Relaxed surfaces of NaBiSeMg2 (P21/c)

Miller indices refer to the conventional cell with roughly a = 7.4 Å, b = 9.1 Å, c = 7.9 Å, beta = 90.2°. A slab's termination, or an adsorbate's site, needn't be the most stable one. Unless it was free, the lattice is the bulk crystal's, which may come from another functional.

A (100) slab (8 Bi, 16 Mg, 8 Na and 8 Se atoms), relaxed in r2SCAN+rVV10:
40
Lattice="7.8446 0 0 0 9.0852 0 0 0 30.2002" pbc="T T F"
Na 5.668 0.921 7.954
Na 1.746 3.622 7.954
Bi 0.619 0.982 9.174
Bi 4.541 3.561 9.174
Se 0.577 5.649 9.708
Se 4.5 7.979 9.708
Mg 3.252 1.168 10.194
Mg 7.174 3.375 10.194
Mg 3.147 5.807 10.353
Mg 7.07 7.821 10.353
Mg 0.638 1.118 12.161
Mg 4.56 3.425 12.161
Mg 0.533 5.581 12.38
Mg 4.456 8.047 12.38
Se 3.216 1.237 12.89
Se 7.138 3.305 12.89
Bi 3.215 5.655 13.303
Bi 7.137 7.972 13.303
Na 5.859 1.268 14.98
Na 1.937 3.275 14.98
Na 5.802 5.81 15.221
Na 1.88 7.818 15.221
Bi 0.601 1.113 16.897
Bi 4.524 3.43 16.897
Se 0.601 5.78 17.31
Se 4.523 7.848 17.31
Mg 3.283 1.038 17.82
Mg 7.205 3.504 17.82
Mg 3.178 5.66 18.039
Mg 7.101 7.968 18.039
Mg 0.669 1.264 19.847
Mg 4.591 3.278 19.847
Mg 0.564 5.71 20.006
Mg 4.486 7.918 20.006
Se 3.239 1.106 20.492
Se 7.161 3.436 20.492
Bi 3.197 5.524 21.026
Bi 7.12 8.104 21.026
Na 5.993 5.464 22.247
Na 2.07 8.164 22.247

A (102) slab (12 Bi, 24 Mg, 12 Na and 12 Se atoms), relaxed in r2SCAN+rVV10:
60
Lattice="9.0852 0 0 0 17.1819 0 0 0 23.9456" pbc="T T F"
Mg 7.895 6.623 7.636
Mg 5.733 15.214 7.636
Bi 1.044 4.956 7.928
Bi 3.499 13.547 7.928
Mg 3.463 6.283 8.11
Mg 1.08 14.874 8.11
Na 2.983 2.385 8.39
Se 5.79 5.322 8.395
Na 1.559 10.976 8.39
Se 7.838 13.913 8.395
Bi 5.645 0.66 8.528
Bi 7.983 9.251 8.528
Na 7.96 2.727 8.678
Na 5.668 11.318 8.678
Se 1.137 0.079 8.983
Se 3.405 8.67 8.983
Mg 1.036 7.675 9.629
Mg 3.506 16.266 9.629
Mg 5.798 7.807 9.688
Mg 7.83 16.398 9.688
Mg 1.076 4.597 10.815
Mg 3.467 13.188 10.815
Mg 5.74 4.73 10.975
Mg 7.888 13.32 10.975
Bi 3.411 3.147 11.47
Bi 1.132 11.738 11.47
Se 7.963 3.473 11.744
Se 5.665 12.064 11.744
Na 5.753 1.018 11.928
Na 7.875 9.609 11.928
Na 1.21 0.797 12.017
Na 3.332 9.388 12.017
Se 1.123 6.933 12.202
Se 3.42 15.524 12.202
Bi 5.674 7.259 12.475
Bi 7.954 15.85 12.475
Mg 3.345 5.676 12.971
Mg 1.198 14.267 12.971
Mg 8.009 5.809 13.13
Mg 5.619 14.4 13.13
Mg 3.288 2.599 14.257
Mg 8.049 2.731 14.316
Mg 1.255 11.19 14.257
Mg 5.579 11.322 14.316
Se 5.68 1.736 14.962
Se 7.948 10.327 14.962
Na 1.126 7.679 15.267
Na 3.417 16.269 15.267
Bi 1.102 1.155 15.417
Bi 3.44 9.746 15.417
Se 3.295 5.084 15.551
Na 6.102 8.021 15.555
Se 1.247 13.675 15.551
Na 7.526 16.612 15.555
Mg 5.623 4.123 15.836
Mg 8.005 12.714 15.836
Bi 8.042 5.45 16.018
Bi 5.586 14.041 16.018
Mg 1.19 3.783 16.31
Mg 3.353 12.374 16.31

A (101) slab (8 Bi, 16 Mg, 8 Na and 8 Se atoms), relaxed in r2SCAN+rVV10:
40
Lattice="9.0852 0 0 0 10.9715 0 0 0 25.8874" pbc="T T F"
Na 0.937 1.889 7.596
Bi 3.504 3.682 7.699
Mg 5.778 5.279 7.94
Se 8.025 4.008 8.174
Mg 1.215 5.199 8.179
Bi 5.689 7.557 9.537
Se 1.224 7.065 9.871
Mg 3.528 5.737 10.141
Na 3.167 9.365 10.114
Mg 7.957 5.963 10.205
Mg 3.481 2.36 10.273
Mg 7.854 2.59 10.443
Na 7.819 9.625 10.446
Bi 1.05 0.793 10.475
Se 5.715 1.11 10.932
Se 3.354 4.184 12.318
Bi 7.973 4.528 12.644
Mg 1.127 2.772 12.688
Mg 5.623 2.978 12.837
Na 5.833 6.909 12.909
Na 1.29 6.563 12.978
Mg 1.081 10.495 13.05
Bi 3.431 8.945 13.244
Mg 5.67 10.701 13.2
Se 7.897 9.289 13.57
Se 1.173 1.391 14.955
Bi 5.593 1.708 15.413
Na 3.276 3.848 15.441
Mg 3.311 10.882 15.445
Mg 8.024 0.142 15.615
Mg 3.414 7.51 15.682
Mg 8.071 7.736 15.746
Na 7.71 4.107 15.773
Se 5.766 6.408 16.017
Bi 1.146 5.916 16.351
Mg 5.757 8.274 17.708
Se 3.483 9.465 17.714
Mg 1.236 8.194 17.948
Bi 8.047 9.791 18.188
Na 5.479 0.612 18.291

A (22-1) slab (16 Bi, 32 Mg, 16 Na and 16 Se atoms), relaxed in r2SCAN+rVV10:
80
Lattice="11.8552 0 0 4.8225 16.7104 0 0 0 25.9439" pbc="T T F"
Bi 4.416 7.984 7.723
Na 5.245 11 7.715
Bi 6.378 3.8 7.813
Na 7.328 6.744 7.925
Mg 3.987 5.233 7.956
Mg 5.921 1.117 8.106
Mg 13.897 9.469 8.069
Se 14.37 12.018 8.195
Se 12.677 16.24 8.245
Mg 12.452 13.714 8.273
Bi 10.199 12.798 9.618
Se 4.009 0.442 9.654
Se 2.258 4.492 9.706
Bi 11.922 8.482 9.743
Na 1.16 1.51 10.147
Mg 4.409 3.008 10.12
Mg 2.543 7.11 10.129
Na 11.242 5.364 10.203
Mg 10.846 15.518 10.231
Mg 12.517 11.255 10.275
Na 7.493 14.31 10.315
Mg 5.592 8.437 10.363
Mg 3.849 12.646 10.371
Mg 9.102 0.236 10.461
Mg 7.346 4.305 10.532
Na 9.212 9.891 10.512
Bi 4.467 15.383 10.492
Bi 6.301 11.187 10.634
Se 9.535 2.84 10.848
Se 7.765 6.973 10.877
Se 3.9 7.751 12.341
Se 14.067 11.904 12.372
Bi 5.478 3.559 12.668
Mg 4.362 10.361 12.704
Mg 14.544 14.574 12.726
Bi 12.154 16.072 12.678
Mg 7.889 2.119 12.886
Mg 6.067 6.298 12.889
Na 10.865 13.145 12.93
Na 4.368 0.567 12.984
Na 2.559 4.774 12.959
Na 12.74 8.906 13.014
Mg 10.894 3.222 13.058
Mg 5.683 15.753 13.055
Mg 9.062 7.478 13.218
Mg 7.388 11.691 13.24
Bi 1.449 1.782 13.275
Bi 11.451 5.979 13.266
Se 9.538 10.148 13.572
Se 7.849 14.301 13.603
Se 9.248 2.502 15.096
Se 15.84 15.078 15.067
Bi 5.449 10.865 15.31
Mg 11.437 1.036 15.412
Na 14.393 12.161 15.431
Mg 9.68 5.105 15.483
Bi 7.283 6.668 15.452
Na 4.257 7.741 15.629
Mg 7.901 9.405 15.573
Mg 6.157 13.614 15.581
Mg 12.759 6.534 15.713
Mg 11.088 10.796 15.668
Na 12.364 16.687 15.741
Mg 2.518 2.333 15.824
Na 5.768 3.831 15.796
Mg 9.207 14.942 15.815
Se 4.67 0.849 16.238
Bi 11.683 13.57 16.201
Se 2.918 4.9 16.29
Bi 13.406 9.254 16.326
Se 10.928 5.812 17.699
Mg 11.153 8.338 17.671
Se 9.235 10.034 17.749
Mg 12.862 4.225 17.838
Mg 9.708 12.582 17.875
Mg 2.941 0.108 17.988
Na 4.422 15.308 18.019
Bi 0.55 1.541 18.131
Na 6.504 11.052 18.229
Bi 7.334 14.067 18.221
